Relaxed surfaces of InNbS2 (P-6m2)

Miller indices refer to the conventional cell with roughly a = 3.4 Å, c = 8.2 Å. A slab's termination, or an adsorbate's site, needn't be the most stable one. Unless it was free, the lattice is the bulk crystal's, which may come from another functional.

A (0001) slab (4 In, 4 Nb and 8 S atoms), relaxed in r2SCAN with the first 6 atoms held:
16
Lattice="3.3609 0 0 0 5.8212 0 0 0 31.2683" pbc="T T F"
S 0 1.94 13.074
S 1.68 4.851 13.074
In 0 0 15.634
In 1.68 2.911 15.634
S 0 1.94 18.195
S 1.68 4.851 18.195
In 0 0.098 7.947
S 0 1.96 9.94
S 1.68 4.83 9.954
Nb 0 0.015 11.522
Nb 1.68 2.895 11.513
Nb 1.68 2.925 19.746
Nb 0 5.806 19.755
S 0 1.92 21.314
S 1.68 4.871 21.329
In 1.68 3.009 23.321

A (0001) slab (2 In, 2 Nb and 4 S atoms), relaxed in r2SCAN with the first 3 atoms held:
8
Lattice="3.3609 0 0 -1.6804 2.9106 0 0 0 28.7078" pbc="T T F"
In 0 0 13.074
S 0 1.94 15.634
Nb 0 0 17.196
S 0 1.94 7.519
Nb 0 0 9.049
S 0 1.94 10.622
S 0 1.94 18.764
In 0 0 21.178
